Relaxed surfaces of CdSAl4As4 (Imm2)

Miller indices refer to the conventional cell with roughly a = 4.0 Å, b = 20.2 Å, c = 5.7 Å. A slab's termination, or an adsorbate's site, needn't be the most stable one. Unless it was free, the lattice is the bulk crystal's, which may come from another functional.

A (010) slab (8 Al, 8 As, 2 Cd and 2 S atoms), relaxed in r2SCAN with the first 8 atoms held:
20
Lattice="4.0223 0 0 0 5.7393 0 0 0 32.4459" pbc="T T F"
As 0 4.277 13.102
Al 2.011 2.909 13.193
Cd 0 0.044 15.213
S 2.011 1.732 15.213
Al 2.011 2.909 17.233
As 0 4.277 17.324
As 2.011 1.392 19.172
Al 0 5.709 19.294
As 2.011 1.576 7.02
Al 0 0.4 7.655
Al 2.011 2.832 9.137
As 0 4.262 9.168
As 2.011 1.424 11.214
Al 0 5.727 11.162
Al 2.011 2.842 21.169
As 0 4.277 21.303
As 2.011 1.384 23.143
Al 0 0.021 23.299
Cd 2.011 3.334 24.784
S 0 4.729 25.317

A (100) slab (24 Al, 24 As, 6 Cd and 6 S atoms), relaxed in r2SCAN:
60
Lattice="5.7393 0 0 0 20.0859 0 0 0 24.4359" pbc="T T F"
As 4.198 2.201 6.847
As 4.198 17.885 6.847
As 4.187 6.16 7.017
As 4.187 13.926 7.017
S 4.646 10.043 7.195
Cd 5.456 0 7.418
Al 5.371 4.113 7.63
Al 5.371 15.973 7.63
Al 5.468 8.009 7.802
Al 5.468 12.077 7.802
S 1.828 0 9.047
Al 3.033 2.018 8.962
Al 3.033 18.068 8.962
As 1.502 3.975 9.182
Al 2.954 5.971 9.154
Al 2.954 14.115 9.154
As 1.502 16.111 9.182
Cd 2.998 10.043 9.257
As 1.524 7.941 9.358
As 1.524 12.145 9.358
Cd 0.15 0 11.074
As 4.351 2.111 11.055
As 4.351 17.975 11.055
Al 0.058 4.078 11.201
As 4.34 6.09 11.221
As 4.34 13.996 11.221
Al 0.058 16.008 11.201
S 4.678 10.043 11.302
Al 0.126 8.024 11.38
Al 0.126 12.062 11.38
S 1.808 0 13.134
Al 2.995 2.019 13.056
Al 2.995 18.067 13.056
As 1.471 3.953 13.215
Al 2.928 5.965 13.235
Al 2.928 14.121 13.235
As 1.471 16.133 13.215
As 1.482 7.932 13.38
Cd 3.02 10.043 13.362
As 1.482 12.154 13.38
As 4.393 2.102 15.078
As 4.393 17.984 15.078
Cd 0.129 0 15.179
Al 0.084 4.072 15.281
As 4.372 6.068 15.254
As 4.372 14.018 15.254
Al 0.084 16.014 15.281
S 4.698 10.043 15.389
Al 0.163 8.025 15.474
Al 0.163 12.061 15.474
Al 2.599 2.034 16.634
Al 2.599 18.052 16.634
Al 2.502 5.93 16.806
Al 2.502 14.156 16.806
Cd 2.587 10.043 17.018
S 1.777 0 17.241
As 1.318 3.883 17.419
As 1.318 16.203 17.419
As 1.328 7.842 17.588
As 1.328 12.244 17.588

A (152) slab (24 Al, 24 As, 6 Cd and 6 S atoms), relaxed in r2SCAN with the first 20 atoms held:
60
Lattice="9.8821 0 0 3.245 11.6176 0 0 0 24.7573" pbc="T T F"
As 5.779 1.092 11.241
Al 9.894 3.405 11.246
As 9.062 5.694 11.229
Al 3.315 1.192 11.31
As 2.475 3.515 11.299
Al 6.631 5.745 11.322
Cd 3.33 8.076 11.331
Al 9.905 10.412 11.333
As 12.337 10.518 11.331
S 5.947 7.973 11.509
As 5.788 4.52 13.248
Al 0.041 0.017 13.33
Al 6.619 2.231 13.265
As 9.083 2.34 13.318
Al 3.356 4.571 13.341
As 5.75 11.535 13.26
Cd 9.937 6.902 13.35
Al 6.631 9.237 13.353
As 9.062 9.343 13.351
S 2.673 6.798 13.528
As 5.81 8.124 6.863
As 5.8 1.453 7.004
As 2.512 3.607 7.024
As 9.115 5.967 7.085
S 12.554 10.355 7.446
Al 3.502 1.527 7.715
Al 10.103 3.844 7.739
Al 6.773 6.093 7.68
Cd 10.009 10.832 7.729
Al 3.622 8.322 7.777
As 9.019 2.247 9.215
Al 6.534 2.309 9.189
Al 3.253 4.565 9.168
As 2.42 6.854 9.219
Al 9.853 6.892 9.235
Cd 6.58 9.173 9.164
As 2.498 0.029 9.314
As 5.72 4.653 9.311
Al 3.313 11.587 9.294
S 9.195 9.132 9.482
As 5.789 1.111 15.312
As 2.507 3.344 15.26
As 5.76 8.103 15.346
As 12.336 10.351 15.267
Al 3.305 1.045 15.353
Al 9.966 3.382 15.419
Al 9.87 10.411 15.414
Cd 6.633 5.651 15.47
Al 3.319 8.036 15.473
S 9.272 5.635 15.567
Al 0.319 0.22 16.83
Al 6.927 2.524 16.898
Al 10.236 7.248 16.891
Al 6.824 9.615 16.863
Cd 3.524 4.869 17.082
As 2.624 0.101 17.532
As 9.239 2.334 17.518
As 9.137 9.313 17.489
S 6.005 4.383 17.631
As 2.607 7.213 17.648

A (011) slab (24 Al, 24 As, 6 Cd and 6 S atoms), relaxed in r2SCAN with the first 30 atoms held:
60
Lattice="8.0447 0 0 2.0112 10.4449 0 0 0 30.9353" pbc="T T F"
Cd 4.022 0.012 11.659
Cd 8.045 0.012 11.659
As 2.011 4.19 11.868
As 6.034 4.19 11.868
Al 2.011 6.512 12.708
Al 6.034 6.512 12.708
S 2.011 0.476 13.282
S 6.034 0.476 13.282
Al 2.011 2.741 13.859
Al 6.034 2.741 13.859
As 4.022 7.02 14.043
As 8.045 7.02 14.043
Al 4.022 9.302 14.969
Al 8.045 9.302 14.969
As 4.022 3.204 15.149
As 8.045 3.204 15.149
Al 4.022 5.492 15.984
Al 8.045 5.492 15.984
As 2.011 9.59 16.309
As 6.034 9.59 16.309
Cd 4.022 1.589 17.178
Cd 8.045 1.589 17.178
As 2.011 5.766 17.386
As 6.034 5.766 17.386
Al 2.011 8.089 18.227
Al 6.034 8.089 18.227
S 2.011 2.053 18.801
S 6.034 2.053 18.801
Al 2.011 4.318 19.377
Al 6.034 4.318 19.377
S 4 9.208 7.706
S 8.06 9.215 7.705
As 3.815 5.43 8.414
As 8.253 5.442 8.41
Al 2.001 0.617 8.791
Al 6.045 0.619 8.794
Al 6.034 5.82 8.945
Al 3.89 7.717 9.38
Al 8.171 7.723 9.378
As 4.022 1.681 9.574
As 8.045 1.704 9.582
Al 3.988 4.03 10.428
Al 8.079 4.044 10.425
As 6.031 7.94 10.714
As 2.008 8.043 10.862
As 3.992 8.54 19.511
As 8.08 8.593 19.489
Al 2.034 0.366 20.419
Al 6.033 0.385 20.434
As 8.029 4.828 20.715
As 4.026 4.683 20.77
Al 4.096 7.098 21.53
Al 7.973 7.185 21.505
As 8.084 0.958 21.78
As 4.013 0.219 21.867
Al 2.036 9.248 22.63
Cd 4.574 2.774 22.724
Cd 7.162 3.464 22.837
As 6.033 8.247 22.778
As 2.004 7.017 23.019
